Relaxed structures from a DFT study of the C vacancy at the perfect 60° dislocation in C (Fd-3m)

They can include metastable forms and reference structures, such as a clean host or a free molecule. Learned potentials proposed many of the starting structures, and made any amorphous part.

The defect in the dipole's cell (C575, charge -1, net moment 1 μB), relaxed in r2SCAN:
575
Lattice="12.0139 -12.4428 -0.6618 14.2418 12.4428 0.4701 0 0 10.0687" pbc="T T T"
C 15.706 -0.206 -0.087
C 12.98 -10.642 0.028
C 14.509 -10.134 0.044
C 10.179 -2.406 0.027
C 14.509 -2.323 0.01
C 11.556 -1.85 -0.013
C 15.945 -1.755 0.008
C 10.143 -10.106 0.064
C 10.248 -8.566 0.101
C 14.617 -8.579 0.076
C 11.709 -8.051 0.083
C 16.136 -8.081 0.107
C 11.746 -6.506 0.091
C 16.157 -6.492 0.111
C 8.883 -6.019 0.148
C 13.2 -5.979 0.08
C 17.649 -5.957 0.149
C 8.872 -4.516 0.131
C 13.169 -4.423 0.061
C 17.629 -4.333 0.129
C 10.269 -3.954 0.079
C 14.614 -3.884 0.058
C 7.423 -2.128 0.141
C 7.448 -6.507 0.221
C 19.13 -3.752 0.175
C 19.102 -2.088 0.159
C 7.206 -0.688 0.197
C 6.018 -4.055 0.325
C 20.837 -1.658 0.341
C 4.586 -4.486 0.391
C 6.043 -2.597 0.358
C 25.505 -0.262 0.437
C 21.214 -0.13 0.434
C 3.333 -1.872 0.523
C 22.715 0.297 0.467
C 3.573 -0.318 0.633
C 0.764 0.253 0.64
C 22.924 1.85 0.552
C 5.084 0.114 0.696
C 20.217 2.548 0.71
C 20.237 4.008 0.74
C 21.669 4.448 0.673
C 5.441 1.659 0.755
C 18.809 6.467 0.838
C 18.873 2.018 0.905
C 7.2 2.149 0.904
C 7.14 3.779 0.882
C 8.641 4.358 0.929
C 17.394 4.469 0.915
C 8.615 5.972 0.912
C 17.379 5.98 0.905
C 10.331 1.781 1.04
C 11.757 2.334 1.04
C 16.076 2.4 1.027
C 11.651 3.893 0.999
C 15.988 3.938 0.976
C 13.092 4.424 0.996
C 13.062 5.977 0.982
C 10.108 6.5 0.954
C 14.515 6.497 0.972
C 14.552 8.04 0.985
C 10.129 8.084 0.964
C 16.012 8.548 0.966
C 11.649 8.577 0.995
C 11.758 10.128 1.032
C 16.116 10.091 1.008
C 13.286 10.634 1.047
C 9.233 -0.343 1.143
C 10.585 0.222 1.127
C 14.921 0.292 1.149
C 19.145 0.607 1.111
C 14.7 1.847 1.065
C 13.725 -1.817 1.245
C 13.524 -0.258 1.169
C 17.924 -0.123 1.219
C 10.813 -10.631 1.301
C 12.302 -10.117 1.299
C 12.412 -8.569 1.33
C 13.901 -8.054 1.335
C 13.933 -6.496 1.341
C 11.001 -4.454 1.338
C 15.377 -4.397 1.335
C 12.42 -3.915 1.311
C 12.317 -2.36 1.263
C 16.753 -2.268 1.311
C 9.448 -1.924 1.283
C 18.233 -1.657 1.341
C 9.56 -8.04 1.381
C 9.593 -6.521 1.392
C 18.396 -6.493 1.436
C 11.026 -5.994 1.356
C 15.41 -5.973 1.355
C 8.167 -4.058 1.417
C 16.846 -3.84 1.356
C 8.131 -2.59 1.358
C 6.731 -6.015 1.521
C 6.738 -4.538 1.532
C 19.883 -4.303 1.474
C 21.417 -3.819 1.554
C 21.505 -2.25 1.595
C 23.1 -1.777 1.642
C 3.893 -3.951 1.688
C 3.962 -2.432 1.739
C 5.365 -2.019 1.702
C 23.353 -0.235 1.703
C 24.856 0.264 1.717
C 20.551 0.501 1.669
C 7.132 -0.628 1.897
C 5.664 -0.502 1.935
C 1.423 -0.276 1.89
C 2.945 0.224 1.913
C 20.867 1.988 1.89
C 22.285 2.406 1.85
C 22.361 3.924 1.894
C 3.177 1.768 1.963
C 4.772 2.24 2.01
C 4.853 3.818 2.04
C 19.524 4.496 2.049
C 6.382 4.316 2.107
C 19.527 5.976 2.061
C 7.867 6.506 2.144
C 8.035 1.681 2.225
C 18.165 2.476 2.214
C 9.418 3.854 2.217
C 18.111 3.986 2.164
C 10.885 4.404 2.239
C 15.256 4.446 2.234
C 10.853 5.976 2.225
C 15.232 5.983 2.22
C 12.33 6.495 2.24
C 16.665 6.5 2.182
C 16.698 8.019 2.199
C 8.34 0.147 2.3
C 12.534 1.819 2.323
C 16.829 1.893 2.291
C 9.516 2.283 2.257
C 13.938 2.357 2.305
C 13.837 3.912 2.26
C 12.363 8.05 2.252
C 13.852 8.561 2.256
C 13.964 10.108 2.293
C 15.455 10.618 2.292
C 11.348 -0.289 2.418
C 12.738 0.257 2.4
C 17.1 0.345 2.433
C 12.979 -10.642 2.546
C 10.182 -2.407 2.548
C 14.503 -2.332 2.529
C 11.557 -1.851 2.507
C 15.935 -1.778 2.53
C 15.711 -0.225 2.452
C 10.148 -10.105 2.58
C 14.507 -10.133 2.562
C 10.25 -8.564 2.618
C 14.615 -8.58 2.593
C 11.71 -8.051 2.6
C 16.135 -8.082 2.624
C 11.746 -6.507 2.608
C 16.154 -6.497 2.628
C 13.198 -5.982 2.597
C 13.167 -4.427 2.578
C 17.62 -4.35 2.648
C 10.271 -3.955 2.602
C 14.609 -3.892 2.575
C 7.386 -2.048 2.571
C 7.45 -6.507 2.741
C 8.886 -6.021 2.674
C 17.646 -5.963 2.668
C 8.875 -4.522 2.658
C 19.122 -3.77 2.696
C 19.062 -2.144 2.676
C 6.022 -4.033 2.837
C 20.815 -1.665 2.844
C 4.588 -4.472 2.907
C 6.041 -2.558 2.861
C 21.126 -0.124 2.915
C 3.34 -1.873 3.046
C 25.513 -0.263 2.959
C 22.685 0.309 2.963
C 22.929 1.857 3.067
C 3.598 -0.324 3.166
C 5.185 0.115 3.233
C 0.763 0.252 3.16
C 20.221 2.536 3.24
C 21.671 4.448 3.193
C 5.474 1.661 3.277
C 20.237 4.009 3.261
C 7.195 2.143 3.421
C 7.141 3.779 3.402
C 8.641 4.357 3.447
C 17.383 4.501 3.427
C 8.615 5.972 3.43
C 17.373 6 3.418
C 18.809 6.482 3.354
C 18.872 2.027 3.511
C 16.072 2.397 3.532
C 11.648 3.892 3.515
C 15.985 3.943 3.485
C 13.09 4.424 3.512
C 13.061 5.978 3.499
C 10.109 6.498 3.472
C 14.514 6.499 3.488
C 14.552 8.041 3.502
C 10.13 8.079 3.482
C 16.013 8.548 3.484
C 11.651 8.574 3.514
C 16.118 10.091 3.53
C 10.538 0.22 3.632
C 10.319 1.777 3.555
C 14.694 1.846 3.574
C 11.751 2.331 3.556
C 11.765 10.124 3.551
C 13.29 10.632 3.567
C 9.144 -0.364 3.651
C 13.513 -0.26 3.681
C 14.9 0.284 3.662
C 10.811 -10.631 3.819
C 12.301 -10.118 3.817
C 12.411 -8.57 3.849
C 12.419 -3.918 3.83
C 12.315 -2.362 3.78
C 16.737 -2.283 3.833
C 9.428 -1.909 3.791
C 13.718 -1.821 3.762
C 17.909 -0.154 3.782
C 13.9 -8.056 3.853
C 9.563 -8.041 3.9
C 9.596 -6.525 3.91
C 13.931 -6.499 3.86
C 11.027 -5.996 3.875
C 15.407 -5.977 3.873
C 11.002 -4.456 3.856
C 15.372 -4.404 3.855
C 8.148 -4.019 3.92
C 16.839 -3.85 3.876
C 8.095 -2.505 3.86
C 18.218 -1.682 3.866
C 18.395 -6.495 3.954
C 6.731 -6.006 4.035
C 6.734 -4.527 4.045
C 19.88 -4.309 3.993
C 21.413 -3.82 4.068
C 21.498 -2.248 4.105
C 3.901 -3.946 4.208
C 5.409 -2.011 4.228
C 23.094 -1.776 4.152
C 23.33 -0.235 4.21
C 24.848 0.265 4.228
C 20.603 0.485 4.189
C 19.125 0.612 4.187
C 3.983 -2.425 4.262
C 1.42 -0.276 4.403
C 2.936 0.223 4.423
C 20.892 1.999 4.407
C 22.298 2.412 4.369
C 22.366 3.927 4.413
C 5.76 -0.536 4.514
C 3.175 1.768 4.475
C 4.773 2.243 4.524
C 4.852 3.819 4.556
C 6.382 4.317 4.625
C 19.519 4.513 4.562
C 19.526 5.988 4.575
C 18.122 2.574 4.717
C 9.415 3.85 4.735
C 18.087 4.04 4.668
C 15.252 4.45 4.748
C 10.852 5.975 4.743
C 15.231 5.986 4.736
C 7.866 6.504 4.663
C 16.665 6.505 4.702
C 16.701 8.024 4.719
C 8.034 1.658 4.754
C 12.529 1.819 4.836
C 16.8 1.917 4.794
C 9.514 2.275 4.775
C 13.932 2.359 4.817
C 13.834 3.913 4.775
C 10.884 4.402 4.757
C 12.329 6.494 4.758
C 12.363 8.049 4.77
C 13.851 8.56 4.774
C 13.964 10.107 4.811
C 15.452 10.618 4.81
C 11.342 -0.29 4.928
C 8.392 0.104 4.889
C 12.73 0.258 4.908
C 17.014 0.339 4.934
C 14.496 -2.336 5.048
C 11.554 -1.851 5.021
C 15.921 -1.78 5.047
C 15.66 -0.223 4.952
C 12.98 -10.643 5.064
C 10.144 -10.107 5.102
C 14.509 -10.135 5.08
C 10.247 -8.566 5.137
C 14.616 -8.581 5.111
C 11.708 -8.052 5.119
C 16.135 -8.084 5.143
C 11.744 -6.508 5.126
C 16.154 -6.497 5.147
C 13.197 -5.983 5.116
C 13.165 -4.429 5.097
C 10.269 -3.954 5.115
C 14.606 -3.894 5.095
C 10.178 -2.406 5.062
C 8.883 -6.017 5.183
C 17.645 -5.964 5.187
C 8.872 -4.515 5.166
C 17.618 -4.351 5.168
C 19.12 -3.77 5.217
C 7.423 -2.127 5.175
C 19.055 -2.144 5.192
C 7.206 -0.687 5.231
C 7.449 -6.502 5.257
C 4.585 -4.481 5.428
C 6.018 -4.053 5.361
C 6.043 -2.596 5.394
C 20.826 -1.665 5.357
C 21.169 -0.131 5.433
C 25.503 -0.263 5.476
C 22.686 0.304 5.488
C 3.333 -1.872 5.558
C 22.924 1.852 5.589
C 3.573 -0.318 5.668
C 5.084 0.114 5.731
C 0.764 0.253 5.677
C 20.209 2.571 5.742
C 21.67 4.455 5.708
C 5.441 1.659 5.79
C 20.236 4.026 5.772
C 19.037 0.679 5.894
C 7.2 2.149 5.938
C 18.821 2.117 5.933
C 7.139 3.779 5.917
C 8.615 5.972 5.948
C 17.37 6 5.943
C 18.806 6.475 5.876
C 16.053 2.411 6.041
C 11.649 3.894 6.033
C 15.976 3.95 6
C 8.641 4.358 5.964
C 13.09 4.425 6.03
C 17.376 4.503 5.951
C 13.061 5.978 6.017
C 10.108 6.5 5.989
C 14.514 6.498 6.006
C 14.552 8.041 6.02
C 10.128 8.083 5.999
C 16.012 8.548 6.002
C 11.648 8.577 6.031
C 16.116 10.091 6.044
C 10.329 1.781 6.075
C 14.682 1.851 6.088
C 11.754 2.335 6.074
C 11.757 10.128 6.069
C 13.286 10.633 6.084
C 9.232 -0.343 6.178
C 13.505 -0.259 6.202
C 17.84 -0.095 6.219
C 10.583 0.222 6.162
C 14.89 0.291 6.18
C 10.808 -10.631 6.338
C 12.3 -10.118 6.335
C 12.417 -3.917 6.348
C 12.312 -2.362 6.299
C 9.447 -1.925 6.318
C 13.716 -1.819 6.281
C 12.411 -8.57 6.366
C 13.9 -8.055 6.37
C 9.553 -8.046 6.417
C 9.589 -6.525 6.427
C 13.932 -6.497 6.377
C 11.024 -5.997 6.392
C 15.409 -5.973 6.391
C 10.999 -4.457 6.374
C 15.375 -4.398 6.373
C 16.844 -3.84 6.395
C 8.13 -2.591 6.394
C 16.742 -2.266 6.35
C 18.22 -1.644 6.37
C 18.395 -6.494 6.472
C 19.879 -4.304 6.512
C 8.166 -4.059 6.452
C 6.727 -6.018 6.557
C 6.736 -4.54 6.569
C 21.411 -3.815 6.586
C 21.49 -2.24 6.627
C 20.473 0.508 6.644
C 3.893 -3.951 6.726
C 5.365 -2.019 6.737
C 23.086 -1.773 6.675
C 23.317 -0.233 6.736
C 24.842 0.265 6.749
C 3.962 -2.432 6.775
C 7.132 -0.628 6.932
C 1.423 -0.277 6.925
C 2.945 0.223 6.948
C 20.834 1.969 6.911
C 22.265 2.395 6.881
C 22.35 3.914 6.929
C 5.664 -0.502 6.97
C 3.178 1.767 6.998
C 4.772 2.24 7.045
C 4.853 3.818 7.076
C 6.382 4.315 7.144
C 19.515 4.491 7.085
C 19.524 5.974 7.099
C 18.122 2.508 7.225
C 18.092 4.008 7.191
C 7.866 6.505 7.181
C 16.663 6.503 7.223
C 16.697 8.021 7.238
C 8.34 0.147 7.336
C 8.035 1.681 7.26
C 16.782 1.928 7.29
C 9.516 2.283 7.292
C 13.933 2.36 7.338
C 9.418 3.853 7.252
C 13.834 3.913 7.295
C 10.885 4.404 7.274
C 15.251 4.449 7.268
C 10.852 5.977 7.261
C 15.23 5.985 7.256
C 12.33 6.495 7.275
C 12.362 8.05 7.287
C 13.851 8.561 7.291
C 13.963 10.108 7.329
C 15.455 10.618 7.328
C 12.733 0.258 7.436
C 17.055 0.4 7.43
C 12.53 1.82 7.358
C 11.555 -1.852 7.544
C 11.345 -0.289 7.455
C 15.686 -0.206 7.466
C 12.978 -10.642 7.58
C 10.136 -10.108 7.615
C 14.507 -10.132 7.597
C 14.616 -8.579 7.628
C 11.707 -8.052 7.635
C 11.745 -6.507 7.643
C 13.199 -5.98 7.632
C 13.168 -4.425 7.614
C 10.268 -3.959 7.637
C 14.612 -3.885 7.612
C 10.18 -2.409 7.584
C 14.504 -2.325 7.566
C 7.386 -2.05 7.606
C 15.936 -1.755 7.563
C 10.244 -8.567 7.653
C 16.136 -8.081 7.66
C 16.156 -6.492 7.664
C 8.878 -6.032 7.709
C 17.648 -5.958 7.704
C 8.87 -4.528 7.694
C 17.626 -4.336 7.685
C 19.122 -3.758 7.734
C 19.093 -2.105 7.71
C 7.437 -6.524 7.776
C 4.588 -4.476 7.943
C 6.021 -4.036 7.872
C 6.041 -2.56 7.896
C 20.775 -1.659 7.875
C 25.505 -0.262 7.99
C 21.001 -0.12 7.982
C 22.646 0.313 7.997
C 3.34 -1.873 8.081
C 22.905 1.85 8.103
C 3.598 -0.324 8.201
C 0.76 0.253 8.192
C 21.651 4.418 8.226
C 5.185 0.115 8.268
C 5.475 1.661 8.312
C 20.162 2.435 8.26
C 20.206 3.957 8.292
C 18.762 1.937 8.444
C 7.142 3.778 8.437
C 18.809 6.476 8.392
C 7.196 2.143 8.456
C 15.982 3.944 8.523
C 8.641 4.357 8.482
C 13.09 4.424 8.549
C 17.385 4.488 8.467
C 8.615 5.972 8.465
C 13.061 5.977 8.535
C 17.375 5.992 8.459
C 10.108 6.5 8.506
C 14.514 6.497 8.525
C 14.552 8.04 8.538
C 10.128 8.084 8.516
C 16.013 8.547 8.521
C 11.648 8.577 8.547
C 10.32 1.777 8.59
C 14.692 1.851 8.61
C 11.752 2.331 8.592
C 16.063 2.407 8.567
C 11.648 3.892 8.551
C 11.757 10.128 8.584
C 16.118 10.091 8.565
C 13.285 10.633 8.599
C 9.144 -0.364 8.687
C 13.519 -0.256 8.719
C 17.889 0.107 8.696
C 10.538 0.22 8.668
C 14.907 0.294 8.696
C 12.3 -10.117 8.85
C 12.317 -2.36 8.816
C 9.428 -1.911 8.826
C 13.722 -1.816 8.797
C 10.806 -10.631 8.851
C 12.411 -8.568 8.882
C 13.902 -8.053 8.887
C 9.555 -8.047 8.933
C 9.592 -6.53 8.944
C 13.934 -6.492 8.894
C 11.025 -5.997 8.909
C 15.415 -5.966 8.907
C 11.002 -4.457 8.89
C 15.384 -4.382 8.889
C 12.42 -3.916 8.864
C 16.864 -3.813 8.909
C 8.095 -2.507 8.894
C 16.767 -2.208 8.86
C 18.311 -1.54 8.88
C 18.397 -6.492 8.988
C 19.882 -4.302 9.026
C 8.146 -4.024 8.954
C 6.728 -6.017 9.068
C 6.732 -4.533 9.079
C 21.413 -3.813 9.101
C 21.49 -2.239 9.142
C 3.901 -3.948 9.243
C 23.087 -1.773 9.183
C 23.319 -0.234 9.242
C 3.983 -2.426 9.296
C 5.409 -2.012 9.262
C 24.843 0.265 9.257
C 20.607 0.487 9.336
C 1.419 -0.276 9.435
C 22.269 2.398 9.403
C 22.354 3.912 9.447
C 5.76 -0.536 9.549
C 2.935 0.224 9.456
C 3.176 1.769 9.509
C 20.841 1.946 9.455
C 4.774 2.243 9.558
C 4.853 3.82 9.59
C 19.519 4.483 9.594
C 19.525 5.97 9.607
C 18.149 2.469 9.731
C 18.109 3.98 9.696
C 6.383 4.318 9.659
C 7.867 6.506 9.697
C 16.668 6.497 9.739
C 8.035 1.658 9.788
C 16.8 1.92 9.848
C 9.515 2.275 9.81
C 9.416 3.85 9.77
C 13.838 3.912 9.814
C 10.885 4.402 9.792
C 15.257 4.445 9.788
C 10.852 5.976 9.777
C 15.233 5.982 9.774
C 12.329 6.494 9.792
C 16.702 8.02 9.755
C 12.362 8.05 9.803
C 13.85 8.561 9.808
C 13.962 10.108 9.844
C 15.451 10.618 9.843
C 8.392 0.103 9.924
C 12.739 0.259 9.945
C 17.081 0.396 9.944
C 12.535 1.819 9.875
C 13.939 2.358 9.857
C 11.347 -0.29 9.964
